Relaxed structures from a DFT study of Sc substituting for Al at the asymmetric 35.4° grain boundary (1 -4 1)/(-11 -4 5) (Σ27) in L12 Al3Sc

They can include metastable forms and reference structures, such as a clean host or a free molecule. Learned potentials proposed many of the starting structures, and made any amorphous part.

A form of the boundary (Al269Sc111), relaxed in r2SCAN:
380
Lattice="13.5538 0 -0.0034 -6.1608 15.6828 -0.0123 0.9777 -4.0742 31.9359" pbc="T T T"
Sc 6.777 0 0
Al -3.08 7.841 0
Sc -1.85 10.459 0.02
Al -0.627 13.072 0.01
Al 0.663 4.503 0.45
Al -0.597 1.876 0.453
Al 1.863 7.105 0.495
Al 3.07 9.729 0.52
Al 4.282 12.326 0.518
Al 5.528 14.952 0.487
Al 4.324 1.178 0.938
Sc 5.575 3.778 0.91
Al 6.788 6.389 0.915
Sc 7.997 8.995 0.964
Al -4.342 11.624 0.968
Sc -3.081 14.259 1.003
Al 9.229 0.443 1.441
Al 10.475 3.03 1.409
Al -1.819 5.65 1.438
Al -0.604 8.245 1.484
Al 0.6 10.881 1.511
Al 1.828 13.501 1.476
Sc 1.865 2.337 1.893
Sc 4.314 7.54 1.941
Al 5.506 10.16 1.948
Al -5.555 15.427 1.926
Al 3.121 4.915 1.952
Sc 6.739 12.807 1.976
Al 6.807 1.629 2.432
Al 8.033 4.19 2.427
Al 9.288 6.799 2.382
Al -3.076 9.442 2.382
Al -1.864 12.066 2.429
Al -0.608 14.706 2.406
Sc 11.696 0.878 2.841
Al -0.572 3.466 2.807
Sc 0.643 6.044 2.905
Al 4.263 13.947 2.925
Al 1.833 8.712 3.011
Sc 3.02 11.33 2.977
Al 4.367 2.684 3.338
Al 5.643 5.367 3.291
Al 3.057 0.249 3.397
Al 6.798 7.967 3.365
Al 7.979 10.607 3.355
Al -4.383 13.267 3.367
Sc 10.542 4.574 3.796
Sc 1.824 15.103 3.831
Al 9.216 2.051 3.869
Sc -0.665 9.819 3.895
Al -1.795 7.185 3.975
Al 0.579 12.506 3.981
Al 0.708 1.267 4.437
Al 3.069 6.592 4.354
Al 4.262 9.131 4.411
Al 5.449 11.772 4.35
Al 6.713 14.478 4.375
Al 1.734 3.768 4.453
Sc 9.305 8.433 4.698
Sc -1.988 13.812 4.703
Al 5.608 0.587 4.761
Al 8.152 5.8 4.819
Al -3.139 11.124 4.791
Sc 6.816 3.291 5.015
Al 12.123 2.508 5.143
Al 10.383 -0.06 5.319
Al 4.204 4.384 5.278
Al 0.602 7.576 5.397
Al -0.583 5.064 5.498
Al 2.908 12.987 5.46
Sc 5.632 6.829 5.741
Sc 7.863 12.27 5.675
Al 6.786 9.47 5.781
Al 1.671 -0.731 5.959
Sc 3.398 1.716 6.047
Sc 1.495 10.233 6.114
Al -0.864 11.698 6.053
Al 7.84 0.947 6.287
Al 10.471 6.101 6.251
Sc 9.994 2.71 6.732
Al 5.361 13.416 6.656
Sc 2.114 5.39 6.775
Sc 4.376 10.716 6.774
Sc 12.641 0.344 6.924
Al 3.336 8.05 6.87
Sc -1.663 8.86 6.885
Al 9.258 10.221 6.961
Al 8.397 7.605 7.193
Sc 0.048 14.374 7.176
Sc 0.652 2.806 7.382
Sc -3.04 12.896 7.411
Al 7.339 5.195 7.472
Al 4.896 4.049 7.664
Sc 9.507 -0.658 8.005
Al 6.894 10.897 8.023
Al 2.208 12.444 7.955
Al 1.068 7.608 8.221
Sc -1.238 5.809 8.373
Sc 7.29 2.64 8.626
Sc 5.893 8.025 8.634
Al -0.334 11.824 8.568
Al 4.845 1.105 8.713
Al 9.701 4.488 8.723
Sc 7.42 13.661 8.734
Sc 2.304 -0.104 8.867
Al 2.57 10.061 8.919
Al -2.653 10.543 9.035
Al 3.601 6.211 9.125
Al 12.077 3.092 9.312
Al 8.536 9.182 9.288
Al 1.16 4.804 9.38
Sc 4.775 12.326 9.465
Al 9.767 1.736 9.576
Al 7.172 -0.005 9.699
Al -1.388 14.171 9.836
Al -2.591 7.964 9.877
Sc -0.145 9.392 9.906
Al 5.987 4.994 10.019
Sc 3.504 3.37 10.111
Sc 8.43 6.503 10.093
Al -3.778 12.778 10.197
Al 1.031 1.956 10.36
Sc 12.166 0.397 10.465
Al 7.323 11.302 10.545
Al 4.735 9.753 10.64
Al 2.35 8.198 10.75
Sc 1.19 13.015 10.789
Al 9.787 -1.167 10.858
Al -0.137 6.78 10.871
Al 10.944 5.312 10.957
Al 8.433 3.78 11.103
Al 5.988 2.218 11.156
Al -1.326 11.612 11.23
Al 3.566 0.724 11.323
Al 1.086 -0.763 11.473
Al 7.206 8.628 11.537
Sc -3.797 10.119 11.573
Sc 4.815 7.089 11.654
Al 6.08 13.453 11.748
Al 2.349 5.587 11.758
Sc -0.149 4.129 11.88
Al 10.939 2.61 11.96
Al 3.577 11.918 12.013
Sc 8.474 1.074 12.143
Al 1.137 10.437 12.188
Al 6.029 -0.439 12.29
Al -1.361 8.926 12.38
Al 9.716 7.438 12.498
Al 4.78 4.409 12.648
Al 7.241 5.935 12.604
Sc -2.567 13.779 12.605
Al 2.328 2.928 12.791
Al -5.037 12.32 12.825
Al -0.144 1.426 12.928
Sc 6.034 10.797 13.022
Al 10.97 -0.061 13.137
Al 3.568 9.268 13.153
Al 8.483 -1.585 13.337
Sc 1.103 7.777 13.297
Al -1.36 6.269 13.422
Sc 9.711 4.769 13.53
Al 7.247 3.255 13.646
Al -0.096 12.626 13.555
Sc 4.791 1.753 13.778
Al -2.56 11.144 13.827
Al 2.326 0.277 13.944
Al 8.481 9.62 13.999
Al 6.023 8.12 14.098
Sc 13.43 -1.22 14.164
Al 3.565 6.61 14.216
Al 1.109 5.106 14.332
Al -1.364 3.614 14.447
Al 4.797 12.968 14.353
Al 9.712 2.097 14.589
Sc 2.343 11.455 14.586
Al 7.258 0.596 14.753
Al -0.116 9.968 14.752
Sc -2.592 8.461 14.917
Al 4.806 -0.894 14.966
Al 8.485 6.948 15.041
Sc 6.016 5.446 15.149
Al -3.82 13.302 15.187
Al 3.56 3.946 15.26
Sc 1.098 2.442 15.392
Al 7.261 11.807 15.39
Al 12.184 0.944 15.561
Al 4.798 10.293 15.566
Sc 9.716 -0.561 15.745
Al 2.345 8.797 15.717
Al -0.124 7.294 15.846
Al 10.958 5.79 15.963
Al 1.101 13.632 15.954
Al 8.487 4.287 16.086
Al 6.018 2.784 16.215
Sc -1.353 12.142 16.187
Al 3.565 1.288 16.367
Al -3.822 10.636 16.371
Al 1.102 -0.227 16.543
Sc 7.265 9.138 16.541
Al 12.183 -1.721 16.746
Al 4.803 7.634 16.673
Sc 2.347 6.135 16.783
Al -0.123 4.632 16.891
Sc 10.955 3.119 17.016
Al 3.557 12.474 16.966
Al 8.478 1.612 17.181
Al 1.105 10.984 17.18
Sc 6.019 0.125 17.347
Al -1.349 9.483 17.344
Al 9.726 7.966 17.485
Al 3.566 -1.388 17.579
Al 7.254 6.474 17.6
Al 4.798 4.97 17.717
Al 2.339 3.46 17.834
Sc -5.068 12.8 17.768
Al -0.119 1.96 17.934
Al 6.037 11.303 17.988
Al 10.923 0.436 18.105
Sc 3.572 9.828 18.154
Al 1.116 8.325 18.287
Al 8.459 -1.045 18.378
Sc -1.348 6.811 18.403
Al 9.722 5.311 18.511
Sc 7.259 3.804 18.636
Al -0.121 13.165 18.596
Al 4.794 2.313 18.78
Al -2.607 11.642 18.796
Sc 2.329 0.784 18.911
Al 8.506 10.154 19.005
Al 13.4 -0.739 19.107
Al 6.035 8.653 19.141
Sc 10.93 -2.199 19.328
Al 1.122 5.645 19.329
Al 3.583 7.172 19.285
Al -1.353 4.142 19.434
Al 9.724 2.655 19.552
Al 2.334 12.02 19.642
Al 7.226 1.144 19.744
Sc -0.111 10.507 19.79
Al 4.785 -0.337 19.92
Al -2.577 8.97 19.973
Sc 8.511 7.451 20.053
Al 2.283 -1.872 20.185
Al 6.014 5.993 20.174
Sc 3.548 4.492 20.279
Sc 12.159 1.461 20.359
Al 1.157 2.952 20.395
Al 7.277 12.343 20.459
Al 4.797 10.856 20.61
Al 9.689 -0.031 20.702
Al -0.07 7.8 20.829
Al 2.374 9.362 20.776
Al -2.581 6.269 20.975
Sc 7.172 -1.435 21.144
Al 8.5 4.8 21.062
Al -1.424 12.748 21.074
Al 6.013 3.382 21.183
Al 3.628 1.827 21.293
Al 1.039 0.279 21.388
Sc -3.803 11.183 21.468
Al 7.332 9.624 21.573
Al 12.14 -1.197 21.735
Sc -0.067 5.077 21.839
Sc 4.858 8.211 21.821
Al 2.376 6.586 21.913
Sc 8.508 2.188 22.027
Al 9.751 -2.59 22.097
Al 10.954 3.617 22.055
Al 1.191 11.585 22.233
Al -1.404 9.845 22.357
Sc 3.588 -0.746 22.467
Al -0.174 2.398 22.645
Al 7.202 6.776 22.553
Al -3.714 8.488 22.62
Al 4.762 5.369 22.808
Al 11.016 1.037 22.897
Al 5.792 1.519 23.013
Sc 6.059 11.684 23.066
Sc 0.942 -2.08 23.198
Al -1.338 7.093 23.21
Al 3.518 10.475 23.22
Sc 2.469 3.556 23.298
Sc 1.072 8.941 23.307
Al 8.697 -0.244 23.364
Sc 9.6 5.771 23.559
Al 7.294 3.973 23.712
Al 1.468 0.683 23.91
Sc -1.144 12.238 23.927
Al 6.155 -0.863 23.977
Al 3.467 7.531 24.268
Sc 11.402 -1.316 24.521
Al 1.024 6.386 24.46
Sc 7.71 8.774 24.55
Al -0.034 3.976 24.739
Sc 8.315 -2.794 24.756
Al -0.896 1.359 24.971
Sc 10.026 2.72 25.047
Sc -4.279 11.236 25.009
Al 5.027 3.53 25.063
Sc 3.987 0.865 25.158
Sc 6.249 6.19 25.157
Sc -1.632 8.87 25.2
Al 3.002 -1.835 25.277
Al 0.523 10.634 25.645
Al -2.108 5.479 25.681
Sc 6.868 1.347 25.818
Al 9.227 -0.118 25.88
Sc 4.964 9.864 25.885
Al 6.692 12.312 25.974
Al 1.577 2.11 26.152
Sc 2.731 4.751 26.192
Sc 0.5 -0.689 26.257
Al 8.945 6.517 26.435
Al 5.454 -1.407 26.473
Al 7.761 4.004 26.535
Al -2.02 11.64 26.614
Al 4.159 7.196 26.654
Al -3.76 9.072 26.789
Sc 1.547 8.289 26.918
Al 11.502 0.456 27.142
Al 0.21 5.78 27.113
Sc 10.351 -2.232 27.23
Sc -0.942 3.147 27.235
Al 2.755 10.993 27.171
Al 4.101 2.449 27.522
Al 6.628 7.812 27.48
Al 7.655 10.313 27.496
Al 1.649 -2.898 27.557
Al 2.914 -0.191 27.582
Al 5.294 4.988 27.578
Al 7.784 -0.926 27.951
Sc 9.028 1.761 28.037
Al 10.158 4.395 27.957
Sc 6.538 -3.522 28.102
Sc -2.18 7.007 28.136
Al -0.854 9.529 28.064
Al 5.306 11.332 28.535
Al 12.745 -1.687 28.566
Al 0.383 0.973 28.578
Al 1.565 3.614 28.567
Al 2.719 6.213 28.641
Al 3.996 8.897 28.594
Al 6.53 2.869 28.921
Al 4.1 -2.367 29.007
Sc 5.343 0.25 28.956
Sc 7.719 5.536 29.027
Al 8.934 8.114 29.126
Sc -3.333 10.702 29.091
Al 8.971 -3.125 29.526
Al 10.227 -0.486 29.503
Al 0.33 7.391 29.505
Al 1.556 9.952 29.5
Al 11.439 2.138 29.551
Al -0.925 4.781 29.551
Sc 1.624 -1.227 29.956
Al 2.856 1.42 29.985
Sc 4.048 4.04 29.992
Al 5.241 6.666 29.981
Sc 6.498 9.243 30.04
Al 7.757 11.836 29.994
Al 7.762 0.699 30.421
Al 8.967 3.335 30.448
Al 6.535 -1.92 30.456
Al 10.182 5.931 30.495
Al -2.112 8.55 30.524
Al -0.866 11.137 30.491
Sc 11.444 -2.678 30.93
Al 12.704 -0.044 30.964
Sc 0.366 2.586 30.968
Al 1.575 5.191 31.018
Sc 2.787 7.803 31.022
Al 4.039 10.402 30.995
Al 2.835 -3.372 31.445
Al 4.081 -0.746 31.414
Al 5.293 1.851 31.413
Al 6.5 4.475 31.438
Al 7.7 7.077 31.483
Al 8.96 9.704 31.48
Al 8.99 -1.492 31.923
Sc 10.213 1.121 31.912

A form of the boundary (Al263Sc109), relaxed in r2SCAN:
372
Lattice="13.5538 0 -0.0036 -6.1608 15.6828 -0.0119 0.4567 -4.4508 31.2917" pbc="T T T"
Sc 6.777 0 0
Al 8.009 2.584 0
Al -3.08 7.841 0
Sc -1.841 10.464 0.017
Al -0.625 13.071 -0.003
Al -0.628 1.888 0.488
Al 0.621 4.504 0.473
Al 1.848 7.092 0.507
Al 3.09 9.734 0.505
Al 4.318 12.341 0.522
Al 5.546 14.987 0.54
Al 4.322 1.138 0.911
Sc 5.555 3.764 0.901
Al 6.769 6.397 0.907
Sc 8.002 9.011 0.99
Al -4.322 11.622 0.968
Sc -3.075 14.216 0.977
Al -1.842 5.658 1.429
Al 9.257 0.457 1.488
Al 10.48 3.046 1.452
Al -0.61 8.265 1.462
Al 0.619 10.903 1.493
Al 1.846 13.509 1.489
Sc 1.866 2.268 1.841
Al 3.089 4.93 1.928
Sc 4.328 7.577 1.927
Sc 6.774 12.778 1.949
Al 5.547 10.18 1.975
Al -5.545 15.367 1.962
Al 6.805 1.599 2.424
Al 8.019 4.184 2.423
Al 9.243 6.81 2.37
Al -3.089 9.482 2.417
Al -1.849 12.025 2.434
Al -0.598 14.657 2.399
Al -0.618 3.479 2.81
Al 1.855 8.723 2.896
Sc 3.09 11.342 2.948
Sc 11.732 0.929 3.004
Sc 0.579 6.08 2.977
Al 4.342 13.967 2.958
Al 4.358 2.653 3.281
Al 5.627 5.399 3.269
Al 3.084 0.119 3.375
Al 6.753 8.009 3.384
Al 8.018 10.653 3.466
Al -4.34 13.174 3.451
Al -1.932 7.342 3.725
Al 9.196 2.054 3.824
Sc 10.537 4.65 3.868
Sc -0.603 9.884 3.884
Sc 1.839 15.054 3.88
Al 0.616 12.476 4.032
Al 1.881 3.808 4.184
Al 0.726 1.146 4.316
Al 3.072 6.601 4.349
Al 5.594 11.781 4.414
Al 6.821 14.344 4.442
Al 4.257 9.134 4.481
Al 5.544 0.528 4.724
Al 7.994 5.823 4.712
Sc 9.201 8.418 4.734
Sc -1.875 13.613 4.727
Sc 6.781 3.244 4.967
Al -3.044 10.964 5.015
Al 4.227 4.413 5.205
Al 10.489 -0.157 5.347
Al 0.928 7.845 5.426
Al 3.065 12.984 5.38
Al 1.842 10.331 5.467
Al -0.83 5.887 5.613
Sc 3.231 1.763 5.838
Sc -0.493 3.181 5.771
Sc 5.565 6.911 5.792
Al 6.753 9.601 5.755
Al -4.284 14.815 5.772
Al 7.806 0.896 6.244
Sc 8.105 12.176 6.178
Al 10.01 6.112 6.361
Sc 10.098 2.452 6.527
Al -0.711 11.377 6.497
Sc 1.977 5.128 6.621
Sc -1.791 8.473 6.577
Al 5.474 13.41 6.702
Sc 4.372 10.809 6.791
Sc 12.958 0.308 6.905
Sc -0.146 14.414 7.078
Al 7.265 5.163 7.33
Al -2.747 12.989 7.317
Sc 3.101 8.308 7.517
Al 4.728 3.833 7.557
Al 1.681 12.127 7.563
Sc 8.5 8.249 7.66
Sc 9.223 -0.931 7.79
Al 1.387 2.338 7.789
Al 0.607 7.116 8.032
Sc -1.642 5.471 8.224
Al -3.206 10.474 8.188
Al 4.598 1.039 8.499
Sc 7.109 2.527 8.467
Al 9.474 4.154 8.546
Sc 2.104 -0.403 8.654
Al 5.76 7.402 8.69
Al 12.134 2.678 8.793
Al 3.379 5.898 8.937
Al 7.067 13.666 8.852
Al 0.816 4.519 9.149
Sc 7.061 10.702 9.142
Sc 4.42 12.352 9.227
Sc -0.441 9.426 9.303
Al 9.59 1.505 9.351
Al 2.212 10.521 9.418
Al 6.965 -0.1 9.516
Al -2.813 7.757 9.531
Al -1.617 14.081 9.641
Al -4.149 12.537 9.709
Al 5.785 4.749 9.904
Sc 8.237 6.244 9.852
Sc 3.261 3.217 9.958
Al 4.548 9.548 10.06
Sc 11.919 0.171 10.309
Al 0.812 1.674 10.261
Al 2.038 8.029 10.306
Sc 0.903 12.899 10.48
Al 9.493 -1.254 10.645
Al -0.444 6.629 10.555
Al 10.694 5.124 10.759
Al -1.667 11.498 10.754
Al 8.202 3.585 10.912
Al 5.753 2.057 10.958
Sc -4.081 9.896 10.954
Al 3.334 0.557 11.081
Al 6.999 8.432 11.083
Al 0.852 -0.928 11.255
Sc 4.535 6.907 11.342
Al 5.837 13.215 11.431
Al 2.071 5.404 11.493
Sc -0.421 3.907 11.62
Al 3.299 11.744 11.686
Al 10.701 2.404 11.76
Al 0.793 10.276 11.777
Sc 8.23 0.925 11.946
Al -1.631 8.789 11.919
Al 5.776 -0.605 12.066
Al 9.479 7.272 12.148
Al 6.988 5.762 12.323
Al 8.223 12.068 12.319
Sc -2.871 13.613 12.253
Al 4.521 4.234 12.423
Sc 5.78 10.573 12.539
Al 2.063 2.744 12.577
Al -0.422 1.235 12.743
Al 3.293 9.107 12.718
Al 10.705 -0.266 12.923
Sc 0.835 7.606 12.92
Al 8.217 -1.758 13.07
Al -1.617 6.1 13.106
Al -0.389 12.449 13.186
Sc 9.464 4.592 13.27
Al -2.857 10.95 13.348
Al 6.993 3.075 13.417
Sc 4.533 1.574 13.542
Al 8.234 9.453 13.542
Al 2.068 0.084 13.698
Al 5.766 7.948 13.714
Sc 13.176 -1.427 13.851
Al 3.299 6.431 13.883
Al 0.841 4.922 14.035
Al 4.548 12.759 14.051
Al -1.622 3.419 14.2
Sc 2.063 11.265 14.212
Al 9.479 1.906 14.355
Al -0.399 9.783 14.352
Al 7.003 0.414 14.508
Sc -2.852 8.29 14.523
Al 4.53 -1.074 14.669
Al 8.235 6.776 14.699
Sc 5.758 5.264 14.846
Al -4.098 13.108 14.824
Al 3.3 3.755 14.995
Al 7.002 11.607 14.99
Sc 0.837 2.253 15.156
Al 4.54 10.106 15.159
Al 11.937 0.746 15.336
Al 2.081 8.611 15.323
Sc 9.469 -0.748 15.508
Al -0.389 7.106 15.477
Al 10.698 5.602 15.64
Al 0.84 13.444 15.632
Al 8.231 4.099 15.81
Sc -1.628 11.953 15.78
Al 5.761 2.594 15.965
Al -4.095 10.459 15.952
Al 3.302 1.099 16.129
Sc 7.005 8.952 16.132
Al 0.84 -0.402 16.298
Al 4.542 7.45 16.292
Sc 2.083 5.941 16.441
Al 11.939 -1.903 16.464
Al -0.394 4.43 16.589
Al 3.311 12.279 16.619
Sc 10.694 2.915 16.765
Al 0.839 10.791 16.78
Al 8.241 1.422 16.936
Al -1.638 9.299 16.933
Sc 5.778 -0.06 17.076
Al 9.463 7.786 17.088
Al 3.293 -1.554 17.237
Al 7 6.283 17.253
Al 4.542 4.774 17.405
Sc -5.334 12.632 17.437
Al 2.076 3.257 17.574
Al 5.773 11.121 17.59
Al -0.393 1.752 17.746
Sc 3.308 9.631 17.746
Al 10.699 0.255 17.94
Al 0.848 8.13 17.871
Sc -1.623 6.613 18.018
Al 8.231 -1.244 18.102
Al 9.459 5.105 18.182
Al -0.376 12.963 18.218
Sc 7.007 3.599 18.368
Al -2.863 11.471 18.365
Al 8.263 9.97 18.545
Al 4.549 2.098 18.57
Sc 2.061 0.632 18.749
Al 5.778 8.461 18.711
Al 3.32 6.971 18.865
Sc 10.712 -2.408 19.035
Al -0.381 -0.863 18.969
Al 0.853 5.443 18.965
Al -1.638 3.933 19.14
Al 2.065 11.81 19.222
Sc -0.389 10.28 19.342
Al 9.472 2.416 19.369
Al 7.049 0.929 19.511
Al -2.859 8.801 19.528
Al 4.542 -0.539 19.602
Sc 8.262 7.298 19.668
Al 5.77 5.801 19.795
Al 2.005 -2.01 19.857
Sc 3.306 4.298 19.946
Al 6.989 12.133 20.033
Al 0.843 2.773 20.205
Al 4.507 10.648 20.207
Sc 11.922 1.309 20.334
Al 2.089 9.148 20.33
Al -0.36 7.62 20.376
Al 9.508 -0.293 20.534
Al -2.853 6.081 20.529
Al -1.652 12.459 20.643
Al 8.285 4.576 20.733
Sc 6.939 -1.694 20.808
Al 5.804 3.176 20.982
Al 7.029 9.531 21.027
Sc -4.077 11.034 20.979
Al 3.294 1.657 21.228
Sc 4.58 7.988 21.33
Sc -0.396 4.961 21.436
Al 2.056 6.456 21.383
Al 9.459 -2.876 21.647
Al 11.99 -1.332 21.579
Al 10.654 3.448 21.757
Al 0.876 11.305 21.772
Al 5.629 0.684 21.87
Al -1.749 9.7 21.937
Sc 8.282 1.779 21.985
Sc 3.421 -1.147 22.061
Sc 0.781 0.503 22.146
Al 7.025 6.686 22.139
Al 0.774 -2.461 22.436
Al 4.462 5.307 22.35
Al 9.261 8.527 22.491
Al 2.082 3.803 22.598
Sc 5.737 11.608 22.634
Al -1.633 7.051 22.742
Sc 0.733 8.678 22.821
Al 3.243 10.166 22.789
Al 11.048 0.731 23.1
Sc 9.483 5.734 23.064
Al 7.235 4.089 23.256
Al 6.455 8.867 23.499
Sc -1.381 12.136 23.497
Sc -0.659 2.956 23.628
Al 6.161 -0.922 23.725
Al 3.113 7.372 23.731
Sc 4.74 2.897 23.771
Al 10.588 -1.784 23.971
Al 0.576 6.042 23.958
Sc 7.987 -3.209 24.21
Sc -5.116 10.897 24.383
Sc 3.469 0.396 24.496
Al 2.367 -2.205 24.586
Sc 9.632 2.732 24.711
Sc 5.865 6.077 24.667
Al 8.553 -0.172 24.791
Sc -2.256 8.753 24.761
Al -2.169 5.093 24.927
Al 0.036 10.309 25.044
Sc -0.263 -0.971 25.11
Sc 4.611 9.442 25.45
Al 12.125 -3.61 25.516
Al 1.088 1.604 25.533
Sc 2.277 4.294 25.496
Sc 8.334 8.024 25.517
Al 8.671 5.318 25.675
Al 6 0.874 25.821
Al 4.776 -1.779 25.908
Al 6.913 3.36 25.862
Al -2.648 11.362 25.941
Al 3.614 6.792 26.083
Al 10.885 0.241 26.273
Sc 1.061 7.961 26.321
Sc 9.717 -2.408 26.561
Sc -1.36 2.787 26.554
Al -0.152 5.382 26.576
Al 2.297 10.677 26.564
Al 1.02 -3.139 26.846
Al 3.584 2.071 26.807
Al 2.248 -0.576 26.874
Al 4.769 4.604 26.939
Al 7.115 10.059 26.972
Al 5.961 7.397 27.104
Al 7.226 -1.271 27.256
Sc 6.002 -3.849 27.408
Sc 8.445 1.321 27.404
Sc -2.696 6.555 27.42
Al -1.355 9.151 27.464
Al 9.773 3.863 27.563
Al 12.182 -1.969 27.837
Al -0.177 0.552 27.822
Al 1.088 3.196 27.904
Al 4.757 11.086 27.913
Al 2.214 5.806 28.019
Al 3.483 8.552 28.007
Al 3.499 -2.762 28.33
Sc 4.751 -0.137 28.34
Sc 7.262 5.125 28.311
Sc -3.891 10.276 28.284
Al 5.986 2.482 28.392
Al 8.459 7.726 28.478
Al 8.439 -3.452 28.889
Al 9.691 -0.82 28.854
Al 10.93 1.723 28.871
Al -1.402 4.395 28.918
Al -0.178 7.021 28.865
Al 1.036 9.606 28.864
Al 13.386 -4.162 29.326
Sc 1.067 -1.573 29.339
Al 2.294 1.025 29.312
Sc 3.513 3.628 29.361
Al 4.752 6.275 29.36
Sc 5.975 8.937 29.447
Al 5.996 -2.304 29.799
Al 7.222 0.302 29.795
Al 8.451 2.94 29.826
Al -2.639 8.159 29.835
Al -1.415 10.748 29.8
Al 9.684 5.547 29.859
Sc 10.916 -3.011 30.311
Al 12.164 -0.417 30.32
Sc -0.161 2.194 30.298
Al 1.072 4.808 30.381
Sc 2.287 7.441 30.387
Al 3.52 10.067 30.376
Al 2.295 -3.782 30.748
Al 3.523 -1.136 30.766
Al 4.752 1.471 30.782
Al 5.994 4.113 30.781
Al 7.221 6.701 30.815
Al 8.469 9.317 30.8
Sc 9.682 0.741 31.271
